Relaxed structures from a DFT study of SiMe3(NMe2) adsorbed on bare bixbyite In2O3(111)

They can include metastable forms and reference structures, such as a clean host or a free molecule. Learned potentials proposed many of the starting structures, and made any amorphous part.

A slab (C5H15In48NO72Si), relaxed in r2SCAN+rVV10 with the first 40 atoms held:
142
Lattice="14.3236 0 0 -7.1618 12.4046 0 0 0 29" pbc="T T F"
O -0.072 6.263 5
O 1.769 9.211 5
O -1.705 9.331 5
O 3.417 6.011 5.369
O -3.668 6.436 5.37
O 0.243 12.359 5.369
O 10.505 0.03 5.508
O 8.788 2.981 5.468
O 1.933 3.287 5.507
O 5.347 3.3 5.468
O 7.343 6.12 5.468
O 9.039 9.083 5.508
In -0.003 8.268 5.784
In 6.966 1.944 5.857
In 9.152 5.06 5.857
In 5.36 5.396 5.857
In -1.804 5.543 5.966
In 3.259 8.071 5.965
In -1.462 11.191 5.966
In 10.611 2.016 6.104
In 3.6 2.203 6.105
In 1.517 5.307 6.093
In 7.268 8.181 6.105
In -3.327 8.433 6.094
In 1.802 11.065 6.093
In 0.326 2.225 6.333
In -5.4 11.005 6.333
In 5.066 11.575 6.333
O 1.904 0.682 6.372
O 12.775 1.308 6.37
O 6.798 10.41 6.373
O 5.116 0.781 6.595
O 11.085 4.04 6.595
O 5.277 7.579 6.595
O -0.346 4.232 6.854
O 3.665 9.989 6.854
O -3.326 10.585 6.854
O 1.596 7.308 7.069
O -1.633 7.364 7.07
O 0.03 10.133 7.069
O 7.214 2.197 7.956
O 5.454 5.048 7.955
O 8.815 5.159 7.963
O 10.517 1.824 8.235
O 3.47 2.382 8.235
O 7.492 8.198 8.239
O 1.94 4.866 8.36
O -3.916 8.29 8.371
O 1.978 11.646 8.368
O 0.309 1.981 8.466
O -5.599 11.135 8.469
O 5.278 11.678 8.466
In 2.045 0.82 8.828
In 5.346 1.289 8.754
In 12.576 1.361 8.818
In 10.533 4.014 8.779
In 5.603 7.125 8.752
In 6.846 10.213 8.822
In 0.008 4.129 8.963
In 7.161 4.135 8.965
In -3.583 10.331 8.969
In 3.577 10.337 8.973
In 1.738 6.907 9.115
In -2.064 7.424 9.133
In 0.305 10.457 9.112
In 8.717 1.147 9.185
In 3.794 4.28 9.189
In 8.98 6.972 9.218
O -0.31 6.268 9.46
O 1.873 8.996 9.478
O -1.57 9.536 9.466
O -1.927 3.4 9.565
O 5.175 9.028 9.579
O -3.253 12.376 9.581
O 6.828 0.066 9.713
O 3.804 6.453 9.712
O 10.831 5.892 9.796
O 5.514 3.115 9.988
O 8.859 3.213 9.979
O 7.089 6.064 9.984
O 1.622 0.895 10.88
O 12.712 0.961 10.873
O 7.104 10.553 10.874
O 0.355 4.025 11.077
O -3.844 10.09 11.089
O 3.486 10.685 11.096
O 3.236 4.221 11.349
O 9.037 0.696 11.351
O 9.164 7.509 11.357
In -0.33 6.027 11.588
O 1.546 6.953 11.557
O -1.868 7.597 11.55
In 2.083 9.094 11.609
In -1.76 9.675 11.592
O 0.361 10.27 11.584
In 7.046 0.09 11.84
In -1.529 2.962 11.818
In 3.698 6.252 11.838
In -3.844 12.235 11.849
In 5.338 9.612 11.857
In 11.05 0.202 11.981
In 1.797 2.72 11.975
In 10.715 6.164 12.011
In 8.593 9.49 11.953
In 8.948 2.882 12.073
In 5.16 3.207 12.086
In 7.333 6.324 12.075
In 14.311 0.006 12.162
O -1.935 4.96 12.403
O -1.887 11.586 12.449
O 6.966 2.145 12.487
O 8.935 4.96 12.482
O 5.515 5.289 12.495
O 3.799 8.238 12.451
O 3.656 1.827 12.585
O 10.893 2.264 12.587
O 6.888 8.319 12.592
O 0.056 2.014 12.948
O -5.472 11.335 12.949
O 5.378 11.47 12.955
H -3.734 9.011 13.632
H -0.567 7.004 14.053
H 8.713 7.543 14.224
H -2.104 8.544 14.157
N -3.557 7.007 14.327
H 11.107 3.848 14.389
H -0.301 5.278 14.407
C -3.168 8.429 14.369
H 9.028 5.879 14.752
C -0.671 6.222 14.812
C 9.374 6.908 14.826
H -3.373 8.877 15.347
C 11.28 4.255 15.387
Si -2.452 6.01 15.374
H -0.03 6.511 15.649
H 12.045 3.629 15.857
H 9.294 7.26 15.86
H 10.367 4.147 15.977
C -2.546 6.707 17.11
H -2.19 7.738 17.176
H -3.546 6.662 17.543
H -1.894 6.105 17.75

A slab (C5H15In48NO72Si), relaxed in r2SCAN+rVV10 with the first 40 atoms held:
142
Lattice="14.3236 0 0 -7.1618 12.4046 0 0 0 29" pbc="T T F"
O -0.072 6.263 5
O 1.769 9.211 5
O -1.705 9.331 5
O 3.417 6.011 5.369
O -3.668 6.436 5.37
O 0.243 12.359 5.369
O 10.505 0.03 5.508
O 8.788 2.981 5.468
O 1.933 3.287 5.507
O 5.347 3.3 5.468
O 7.343 6.12 5.468
O 9.039 9.083 5.508
In -0.003 8.268 5.784
In 6.966 1.944 5.857
In 9.152 5.06 5.857
In 5.36 5.396 5.857
In -1.804 5.543 5.966
In 3.259 8.071 5.965
In -1.462 11.191 5.966
In 10.611 2.016 6.104
In 3.6 2.203 6.105
In 1.517 5.307 6.093
In 7.268 8.181 6.105
In -3.327 8.433 6.094
In 1.802 11.065 6.093
In 0.326 2.225 6.333
In -5.4 11.005 6.333
In 5.066 11.575 6.333
O 1.904 0.682 6.372
O 12.775 1.308 6.37
O 6.798 10.41 6.373
O 5.116 0.781 6.595
O 11.085 4.04 6.595
O 5.277 7.579 6.595
O -0.346 4.232 6.854
O 3.665 9.989 6.854
O -3.326 10.585 6.854
O 1.596 7.308 7.069
O -1.633 7.364 7.07
O 0.03 10.133 7.069
O 7.218 2.204 7.954
O 5.454 5.048 7.956
O 8.799 5.15 7.952
O 10.52 1.812 8.232
O 3.471 2.384 8.233
O 7.488 8.204 8.233
O 1.936 4.861 8.364
O -3.908 8.304 8.373
O 1.97 11.638 8.37
O 0.306 1.984 8.466
O -5.591 11.131 8.473
O 5.278 11.681 8.468
In 5.347 1.292 8.749
In 10.528 3.984 8.746
In 5.604 7.126 8.75
In 2.043 0.82 8.818
In 12.581 1.359 8.832
In 6.849 10.22 8.822
In -0.001 4.129 8.966
In 7.158 4.134 8.97
In -3.556 10.332 8.996
In 3.572 10.338 8.97
In 1.738 6.906 9.116
In -2.037 7.465 9.135
In 0.281 10.449 9.129
In 8.717 1.143 9.178
In 3.793 4.28 9.186
In 8.975 6.977 9.175
O -0.309 6.261 9.449
O 1.87 9 9.473
O -1.936 3.398 9.585
O 5.178 9.031 9.579
O -1.575 9.55 9.556
O -3.258 12.382 9.572
O 6.836 0.076 9.694
O 10.842 5.873 9.684
O 3.809 6.455 9.704
O 5.512 3.113 9.989
O 8.866 3.217 9.984
O 7.099 6.068 9.981
O 1.625 0.915 10.871
O 12.719 0.961 10.884
O 7.114 10.552 10.873
O 0.339 4.029 11.091
O -3.834 10.09 11.129
O 3.492 10.685 11.094
O 9.046 0.695 11.343
O 3.237 4.231 11.348
O 9.195 7.486 11.329
O 1.552 6.95 11.519
O -1.913 7.534 11.475
In -0.333 6.029 11.581
In 2.087 9.102 11.6
O 0.349 10.25 11.613
In 7.059 0.105 11.816
In 10.723 6.05 11.801
In 3.712 6.257 11.827
In -1.789 9.63 11.786
In -3.839 12.261 11.818
In -1.527 2.962 11.858
In 8.61 9.49 11.948
In 5.347 9.61 11.851
In 11.055 0.197 11.985
In 1.797 2.732 11.983
In 8.961 2.879 12.084
In 5.165 3.212 12.088
In 7.358 6.33 12.075
In 14.314 0.008 12.159
O -1.879 11.669 12.385
O 6.981 2.166 12.485
O -1.935 4.979 12.465
O 8.98 4.976 12.482
O 5.534 5.296 12.48
O 3.801 8.239 12.451
O 3.652 1.847 12.6
O 10.898 2.256 12.592
O 6.916 8.322 12.578
O -5.471 11.355 12.94
O 0.064 2.01 12.955
O 5.383 11.462 12.955
H 0.595 7.575 13.582
H -3.931 8.091 13.699
H 0.62 10.604 13.906
H -2.514 7.076 14.077
N -2.197 9.171 14.246
H -3.882 10.486 14.192
C -3.059 7.98 14.357
H -0.421 6.548 14.622
C 0.203 7.446 14.595
H -2.374 11.239 14.693
C -2.967 10.332 14.771
C 0.382 10.477 14.967
H 1.07 7.256 15.235
Si -0.685 8.97 15.201
H -0.093 11.39 15.328
H -3.446 7.853 15.375
H 1.321 10.35 15.514
H -3.26 10.158 15.813
C -1.106 8.748 17.006
H -1.762 7.893 17.183
H -1.575 9.632 17.439
H -0.183 8.565 17.562

A slab (C5H15In48NO72Si), relaxed in r2SCAN+rVV10 with the first 40 atoms held:
142
Lattice="14.3236 0 0 -7.1618 12.4046 0 0 0 29" pbc="T T F"
O -0.072 6.263 5
O 1.769 9.211 5
O -1.705 9.331 5
O 3.417 6.011 5.369
O -3.668 6.436 5.37
O 0.243 12.359 5.369
O 10.505 0.03 5.508
O 8.788 2.981 5.468
O 1.933 3.287 5.507
O 5.347 3.3 5.468
O 7.343 6.12 5.468
O 9.039 9.083 5.508
In -0.003 8.268 5.784
In 6.966 1.944 5.857
In 9.152 5.06 5.857
In 5.36 5.396 5.857
In -1.804 5.543 5.966
In 3.259 8.071 5.965
In -1.462 11.191 5.966
In 10.611 2.016 6.104
In 3.6 2.203 6.105
In 1.517 5.307 6.093
In 7.268 8.181 6.105
In -3.327 8.433 6.094
In 1.802 11.065 6.093
In 0.326 2.225 6.333
In -5.4 11.005 6.333
In 5.066 11.575 6.333
O 1.904 0.682 6.372
O 12.775 1.308 6.37
O 6.798 10.41 6.373
O 5.116 0.781 6.595
O 11.085 4.04 6.595
O 5.277 7.579 6.595
O -0.346 4.232 6.854
O 3.665 9.989 6.854
O -3.326 10.585 6.854
O 1.596 7.308 7.069
O -1.633 7.364 7.07
O 0.03 10.133 7.069
O 7.22 2.193 7.958
O 5.46 5.043 7.951
O 8.8 5.148 7.954
O 10.517 1.813 8.232
O 3.471 2.382 8.233
O 7.491 8.206 8.232
O 1.923 4.868 8.37
O -3.905 8.296 8.372
O 1.978 11.649 8.364
O 0.312 1.995 8.471
O -5.597 11.137 8.469
O 5.284 11.679 8.467
In 10.526 3.985 8.748
In 5.607 7.126 8.745
In 2.043 0.823 8.825
In 5.347 1.287 8.753
In 12.586 1.359 8.818
In 6.851 10.218 8.833
In 7.159 4.131 8.97
In -0.011 4.156 8.99
In -3.58 10.332 8.974
In 3.581 10.339 8.967
In 1.715 6.907 9.134
In -2.034 7.43 9.131
In 0.306 10.458 9.112
In 8.716 1.143 9.189
In 3.791 4.283 9.175
In 8.97 6.979 9.178
O -0.326 6.268 9.544
O 1.878 9.01 9.457
O -1.566 9.531 9.483
O -1.937 3.391 9.568
O 5.183 9.03 9.583
O -3.254 12.375 9.581
O 6.825 0.061 9.713
O 10.835 5.883 9.692
O 3.815 6.455 9.682
O 5.516 3.111 9.982
O 8.866 3.217 9.989
O 7.099 6.068 9.983
O 1.621 0.893 10.877
O 12.716 0.953 10.874
O 7.126 10.541 10.885
O 0.336 4.038 11.116
O -3.841 10.087 11.098
O 3.498 10.685 11.09
O 9.035 0.686 11.348
O 3.244 4.224 11.33
O 9.188 7.488 11.339
O 1.598 6.963 11.47
O -1.902 7.582 11.597
In 2.1 9.099 11.585
In -1.765 9.661 11.612
O 0.362 10.258 11.592
In 7.048 0.081 11.84
In -1.538 2.948 11.814
In -0.304 6.039 11.759
In 10.695 6.066 11.815
In 3.725 6.264 11.8
In 5.356 9.607 11.859
In -3.841 12.236 11.853
In 11.053 0.191 11.984
In 1.798 2.725 11.952
In 8.62 9.48 11.984
In 8.951 2.868 12.086
In 5.16 3.207 12.077
In 7.347 6.324 12.083
In 7.157 12.403 12.166
O -2.016 4.931 12.377
O -1.885 11.584 12.448
O 6.966 2.143 12.483
O 8.953 4.964 12.495
O 5.524 5.289 12.48
O 3.813 8.243 12.458
O 3.652 1.834 12.581
O 10.889 2.239 12.599
O 6.915 8.314 12.591
O 0.062 2.008 12.953
O -5.463 11.341 12.956
O 5.386 11.462 12.956
H 2.034 5.329 13.739
H -2.521 7.413 13.873
H 1.478 7.64 13.859
H 0.842 4.087 14.205
N 0.101 6.073 14.163
H -0.168 8.173 14.286
C 1.19 5.104 14.402
H 10.662 6.213 14.546
C 0.605 7.426 14.481
H 11.651 3.672 14.59
H -0.997 3.208 14.782
C -2.765 6.809 14.753
C -1.778 3.858 15.186
Si -1.347 5.665 15.211
H 1.563 5.152 15.431
H 0.917 7.509 15.527
H -3.015 7.495 15.565
H -1.97 3.525 16.21
C -0.844 6.099 16.967
H -0.669 7.164 17.127
H 0.039 5.552 17.307
H -1.667 5.807 17.625

A slab (C5H15In48NO72Si), relaxed in r2SCAN+rVV10 with the first 40 atoms held:
142
Lattice="14.3236 0 0 -7.1618 12.4046 0 0 0 29" pbc="T T F"
O -0.072 6.263 5
O 1.769 9.211 5
O -1.705 9.331 5
O 3.417 6.011 5.369
O -3.668 6.436 5.37
O 0.243 12.359 5.369
O 10.505 0.03 5.508
O 8.788 2.981 5.468
O 1.933 3.287 5.507
O 5.347 3.3 5.468
O 7.343 6.12 5.468
O 9.039 9.083 5.508
In -0.003 8.268 5.784
In 6.966 1.944 5.857
In 9.152 5.06 5.857
In 5.36 5.396 5.857
In -1.804 5.543 5.966
In 3.259 8.071 5.965
In -1.462 11.191 5.966
In 10.611 2.016 6.104
In 3.6 2.203 6.105
In 1.517 5.307 6.093
In 7.268 8.181 6.105
In -3.327 8.433 6.094
In 1.802 11.065 6.093
In 0.326 2.225 6.333
In -5.4 11.005 6.333
In 5.066 11.575 6.333
O 1.904 0.682 6.372
O 12.775 1.308 6.37
O 6.798 10.41 6.373
O 5.116 0.781 6.595
O 11.085 4.04 6.595
O 5.277 7.579 6.595
O -0.346 4.232 6.854
O 3.665 9.989 6.854
O -3.326 10.585 6.854
O 1.596 7.308 7.069
O -1.633 7.364 7.07
O 0.03 10.133 7.069
O 7.216 2.205 7.953
O 5.447 5.048 7.955
O 8.798 5.149 7.951
O 10.52 1.812 8.232
O 3.469 2.382 8.233
O 7.486 8.202 8.231
O 1.934 4.861 8.364
O -3.908 8.305 8.37
O 1.972 11.638 8.372
O 0.307 1.984 8.466
O -5.588 11.128 8.474
O 5.281 11.681 8.468
In 5.345 1.293 8.748
In 10.528 3.985 8.747
In 2.043 0.817 8.819
In 12.582 1.36 8.83
In 5.599 7.125 8.75
In 6.851 10.217 8.821
In -0.001 4.129 8.966
In 7.155 4.134 8.969
In -3.553 10.329 9.001
In 3.576 10.338 8.97
In 1.738 6.905 9.113
In -2.042 7.463 9.136
In 0.288 10.45 9.129
In 8.716 1.144 9.178
In 3.79 4.279 9.188
In 8.972 6.976 9.17
O -0.305 6.268 9.453
O 1.877 8.994 9.473
O -1.935 3.399 9.583
O 5.18 9.03 9.579
O -1.567 9.546 9.556
O -3.257 12.378 9.575
O 6.832 0.079 9.692
O 10.844 5.871 9.688
O 3.801 6.457 9.709
O 5.509 3.112 9.989
O 8.864 3.217 9.981
O 7.087 6.064 9.978
O 1.626 0.913 10.871
O 12.72 0.963 10.882
O 7.118 10.551 10.872
O 0.338 4.031 11.089
O -3.816 10.079 11.14
O 3.498 10.688 11.091
O 9.044 0.699 11.343
O 3.234 4.232 11.349
O 9.18 7.485 11.301
O -1.932 7.539 11.484
In -0.34 6.032 11.58
O 1.541 6.958 11.563
In 2.095 9.104 11.596
O 0.37 10.276 11.582
In 7.051 0.108 11.811
In 10.714 6.057 11.81
In 3.707 6.257 11.834
In -1.751 9.633 11.783
In -3.836 12.255 11.821
In -1.527 2.965 11.857
In 8.616 9.488 11.948
In 5.354 9.611 11.852
In 11.057 0.2 11.98
In 1.796 2.731 11.981
In 8.959 2.879 12.08
In 5.162 3.214 12.088
In 7.354 6.333 12.07
In 14.316 0.009 12.155
O 3.808 8.242 12.447
O -1.887 11.662 12.407
O 6.978 2.164 12.485
O -1.937 4.981 12.464
O 8.972 4.975 12.476
O 5.53 5.298 12.482
O 3.651 1.846 12.595
O 10.897 2.258 12.59
O 6.921 8.325 12.587
O -5.468 11.353 12.936
O 0.064 2.01 12.953
O 5.385 11.465 12.953
H -4.006 8.029 13.428
H 0.317 7.983 13.565
H -1.116 7.06 14.077
H 0.439 10.346 14.079
N -1.303 9.168 14.245
C -0.497 7.934 14.297
H -3.427 6.73 14.506
C -3.855 7.737 14.473
H -4.109 10.974 14.575
H -1.001 11.225 14.612
C -0.454 10.29 14.707
H 9.483 7.69 14.943
H -0.037 7.793 15.282
Si -2.758 9.002 15.303
C -3.616 10.628 15.489
H -0.13 10.144 15.744
H -2.954 11.415 15.852
H -4.409 10.504 16.233
H -1.801 7.34 16.914
C -2.226 8.344 16.969
H -1.502 8.994 17.465
H -3.103 8.29 17.619
